Relaxed point defects in PbZrO3 (Pbam)

Each is one defect in a periodic cell, named by the atoms that it adds and removes. Nearby atoms may have rearranged, and its site needn't be the most stable one. Unless it was free, the lattice is the bulk crystal's, which may come from another functional.

Bi in place of one Zr atom (BiO48Pb16Zr15, charge -1), loosely relaxed in r2SCAN:
80
Lattice="-5.9167 0 8.221 5.9167 0 8.221 0 11.8255 0" pbc="T T T"
O -0.172 9.005 1.755
O 0.285 2.437 1.921
Bi 1.373 4.463 2.007
Zr -1.463 7.457 2.08
O -0.1 11.689 2.455
O -0.032 6.185 2.631
Pb 1.173 1.444 3.957
O -1.381 1.75 4.11
Pb -1.774 4.531 4.053
Pb 1.714 7.358 4.072
O -1.72 7.914 4.13
O 1.346 10.013 4.119
O 1.752 3.968 4.19
Pb -1.229 10.456 4.159
O -2.887 5.909 5.646
O 3.004 5.897 5.836
O -0.009 11.812 5.861
O 0.025 5.944 5.956
O -2.938 11.805 6.049
O 2.994 11.801 6.042
Zr -1.525 1.488 6.143
Zr 1.429 4.444 6.149
Zr -1.431 7.4 6.137
Zr 4.385 1.471 6.156
Zr -4.394 10.375 6.165
Zr 1.541 10.369 6.15
O -2.792 3.073 6.398
O -3.183 8.721 6.423
O 2.803 8.762 6.45
O -0.17 8.996 6.41
O 0.145 2.865 6.45
O 3.125 3.06 6.509
O -3.968 4.966 8.035
O -1.182 1.125 8.225
O 4.739 1.101 8.205
Pb -4.694 1.446 8.178
Pb 1.212 1.524 8.176
Pb -1.706 4.395 8.154
Pb 4.145 4.375 8.163
O 1.812 4.797 8.214
O -1.774 7.086 8.201
O 4.172 7.056 8.239
Pb -4.184 7.462 8.198
Pb 1.763 7.462 8.193
Pb -1.21 10.309 8.169
Pb 4.669 10.302 8.219
O -4.744 10.73 8.219
O 1.167 10.689 8.22
O 0.249 2.787 10.049
O 3.193 3.107 9.998
O -2.623 3.167 10.006
O 2.721 8.751 10.023
O -0.217 9.04 10.042
O -3.145 8.751 10.058
Zr 4.364 1.442 10.264
Zr -1.538 1.459 10.259
Zr 1.435 4.45 10.262
Zr -1.423 7.396 10.27
Zr -4.422 10.34 10.286
Zr 1.49 10.366 10.27
O -3.076 0.104 10.398
O 0.007 5.912 10.376
O 2.909 11.817 10.434
O -0.033 0.004 10.659
O 2.971 5.916 10.666
O -2.916 5.99 10.758
Pb 1.144 1.469 12.272
O -1.354 1.844 12.327
O 1.637 4.062 12.293
Pb -1.808 4.445 12.262
Pb 1.782 7.393 12.333
O -1.515 7.793 12.339
O 1.307 9.997 12.341
Pb -1.161 10.306 12.359
O 0.032 0.047 14.023
O 0.072 5.988 14.227
Zr 1.44 4.449 14.338
Zr -1.42 7.38 14.371
O 0.139 2.893 14.636
O -0.209 9.057 14.623

Bi in place of one Zr atom (BiO48Pb16Zr15, charge -3), relaxed in r2SCAN:
80
Lattice="-5.9167 0 8.221 5.9167 0 8.221 0 11.8255 0" pbc="T T T"
O 0.283 2.398 1.8
O -0.406 9.237 1.858
O 0.491 6.786 1.976
Zr -1.432 7.391 2.052
Bi 0.997 4.525 2.155
O -0.031 11.759 2.555
Pb -1.662 4.382 3.901
Pb 1.764 7.441 3.93
Pb 1.2 1.409 3.976
Pb -1.226 10.321 4.04
O -1.29 1.814 4.117
O -1.534 7.695 4.093
O 1.3 9.95 4.118
O 1.69 3.959 4.248
O -3.035 6.012 5.791
O 3.001 5.856 5.889
O -0.014 11.798 5.862
O -2.985 0.027 5.999
O 2.981 11.767 6.006
Zr -1.532 1.469 6.146
O -0.005 5.887 6.07
Zr 1.518 10.339 6.141
Zr 4.365 1.446 6.172
Zr 1.409 4.435 6.211
Zr -1.437 7.346 6.152
O -3.021 8.845 6.245
Zr -4.368 10.329 6.151
O 0.114 2.845 6.525
O 3.073 2.985 6.5
O 2.829 8.763 6.464
O -0.122 8.934 6.459
O -2.906 2.973 6.581
Pb -4.635 1.484 8.131
O -4.137 4.961 8.092
Pb -1.223 10.237 8.13
Pb 4.607 10.268 8.142
O -1.194 1.039 8.22
O 4.661 1.029 8.217
Pb 1.185 1.511 8.184
Pb 4.168 4.388 8.189
O 4.157 7.012 8.234
O -1.801 7.171 8.22
Pb -4.282 7.315 8.152
Pb 1.746 7.414 8.176
O -4.721 10.645 8.214
O 1.182 10.66 8.221
Pb -1.885 4.359 8.315
O 1.858 4.768 8.251
O 0.207 2.793 9.96
O 2.745 8.705 10.011
O -2.64 3.037 10.051
O 3.171 3.079 10.135
O -0.238 9.08 10.055
O -3.183 8.725 10.2
Zr -4.445 10.323 10.244
Zr -1.533 1.397 10.258
Zr 4.383 1.399 10.257
Zr 1.399 4.426 10.295
O 0.059 5.966 10.285
Zr -1.417 7.37 10.253
Zr 1.512 10.32 10.262
O -3.033 0.004 10.428
O 2.998 11.719 10.479
O 0.066 0.028 10.661
O 2.94 5.92 10.683
O -2.806 5.971 10.793
Pb -1.881 4.37 12.218
Pb 1.122 1.423 12.326
O -1.321 1.776 12.333
O 1.279 4.131 12.304
O -1.468 7.797 12.346
O 1.282 9.981 12.32
Pb -1.148 10.261 12.331
Pb 1.775 7.293 12.355
O 0.039 0.029 14.021
Zr 1.44 4.414 14.329
O 0.027 5.94 14.3
Zr -1.442 7.334 14.348
O -0.181 9.009 14.611
O 0.112 2.854 14.716

Bi in place of one Zr atom (BiO48Pb16Zr15, charge -2, atomic moments summing to 0.6 μB), relaxed in r2SCAN:
80
Lattice="-5.9167 0 8.221 5.9167 0 8.221 0 11.8255 0" pbc="T T T"
O 0.281 2.408 1.814
O -0.385 9.222 1.841
O 0.368 6.642 2.018
Zr -1.467 7.445 2.04
Bi 1.206 4.465 2.12
O -0.046 11.752 2.557
Pb 1.73 7.433 3.921
Pb 1.184 1.393 4
Pb -1.65 4.377 3.971
O -1.332 1.824 4.119
O -1.56 7.732 4.1
O 1.293 9.943 4.116
Pb -1.242 10.342 4.058
O 1.797 3.939 4.254
O -2.962 5.939 5.756
O -0.031 11.792 5.846
O 3.044 5.826 5.91
O -2.986 0.008 6.006
O 0.016 5.891 6.04
O 2.958 11.782 6.014
Zr 1.505 10.337 6.139
Zr 4.363 1.439 6.168
Zr -1.542 1.456 6.15
Zr 1.423 4.429 6.198
Zr -1.435 7.345 6.156
Zr -4.381 10.322 6.151
O -3.078 8.784 6.263
O 2.804 8.756 6.438
O 0.129 2.84 6.488
O -2.872 3 6.528
O -0.143 8.941 6.464
O 3.098 3.002 6.561
Pb -4.663 1.46 8.127
O -4.081 4.942 8.116
Pb -1.233 10.254 8.142
Pb 4.6 10.283 8.14
O 4.687 1.027 8.215
O -1.204 1.074 8.228
Pb 1.178 1.519 8.2
Pb -1.803 4.35 8.248
Pb 4.148 4.388 8.156
O 1.836 4.775 8.249
O -1.8 7.132 8.224
O 4.145 7.069 8.22
Pb -4.292 7.326 8.213
Pb 1.733 7.425 8.156
O -4.736 10.655 8.213
O 1.153 10.671 8.218
O 0.186 2.826 9.992
O -2.697 3.074 10.016
O 2.7 8.719 10.012
O 3.179 3.08 10.096
O -0.277 9.081 10.058
O -3.241 8.674 10.181
Zr -1.556 1.427 10.268
Zr 4.379 1.411 10.256
Zr 1.426 4.431 10.294
O 0.08 5.977 10.348
Zr -1.42 7.358 10.258
Zr -4.455 10.332 10.25
Zr 1.487 10.343 10.262
O -3.043 0.017 10.425
O 2.975 11.735 10.465
O 0.026 0.043 10.659
O 3.029 5.881 10.666
O -2.835 5.917 10.761
Pb 1.127 1.425 12.323
O -1.354 1.815 12.337
O 1.455 4.103 12.313
Pb -1.805 4.407 12.275
O -1.518 7.776 12.336
O 1.268 9.988 12.319
Pb -1.162 10.255 12.334
Pb 1.804 7.305 12.369
O 0.033 0.042 14.023
Zr 1.438 4.422 14.347
O 0.068 5.976 14.286
Zr -1.441 7.349 14.353
O -0.206 9.033 14.591
O 0.105 2.876 14.698

Bi in place of one Zr atom (BiO48Pb16Zr15, atomic moments summing to 0.9 μB), loosely relaxed in r2SCAN:
80
Lattice="-5.9167 0 8.221 5.9167 0 8.221 0 11.8255 0" pbc="T T T"
O -0.185 9.017 1.801
O 0.275 2.601 1.872
Bi 1.444 4.453 2.036
Zr -1.459 7.433 2.067
O -0.04 6.027 2.376
O -0.061 11.769 2.431
Pb 1.164 1.431 4.006
O -1.355 1.808 4.104
Pb -1.799 4.498 4.056
Pb 1.788 7.399 4.125
O -1.664 7.819 4.12
O 1.329 10.015 4.113
Pb -1.171 10.392 4.136
O 1.725 3.983 4.167
O -2.916 5.899 5.728
O 0.001 0.006 5.824
O 2.988 5.909 5.81
O 0.029 5.942 5.992
O -2.931 11.805 6.044
O 2.994 11.804 6.029
Zr -1.526 1.483 6.145
Zr 4.381 1.477 6.158
Zr 1.43 4.448 6.164
Zr -1.424 7.387 6.151
Zr -4.381 10.375 6.154
Zr 1.538 10.378 6.161
O -2.797 3.076 6.413
O -3.179 8.714 6.391
O 2.767 8.74 6.406
O -0.195 9.018 6.395
O 0.144 2.872 6.451
O 3.13 3.08 6.473
Pb -1.691 4.389 8.146
O -4.047 4.913 8.129
O -1.174 1.127 8.221
O 4.739 1.125 8.216
Pb -4.698 1.459 8.159
Pb 1.213 1.534 8.195
Pb 4.157 4.374 8.189
O 1.802 4.795 8.219
O -1.787 7.076 8.213
O 4.15 7.065 8.223
Pb -4.18 7.478 8.205
Pb 1.752 7.463 8.198
Pb -1.221 10.314 8.186
Pb 4.685 10.304 8.219
O -4.743 10.693 8.214
O 1.162 10.691 8.217
O 0.24 2.792 10.049
O 3.191 3.125 10.026
O -2.646 3.161 9.999
O -3.143 8.754 10.048
O 2.761 8.762 10.012
O -0.191 9.015 10.031
Zr 4.355 1.447 10.269
Zr -1.53 1.451 10.266
Zr 1.424 4.463 10.268
Zr -1.418 7.403 10.268
Zr -4.404 10.351 10.278
Zr 1.503 10.359 10.274
O 2.897 0.032 10.423
O -3.048 0.085 10.401
O -0.02 5.902 10.399
O 2.945 5.933 10.666
O -0.032 11.823 10.652
O -2.941 5.966 10.752
Pb 1.148 1.463 12.276
O -1.343 1.848 12.328
O 1.632 4.069 12.313
Pb -1.773 4.455 12.312
O -1.598 7.787 12.333
O 1.311 10.001 12.332
Pb 1.792 7.378 12.371
Pb -1.162 10.333 12.386
O 0.032 0.044 14.032
O 0.053 5.969 14.217
Zr 1.431 4.439 14.352
Zr -1.42 7.38 14.379
O 0.147 2.879 14.642
O -0.217 9.052 14.601
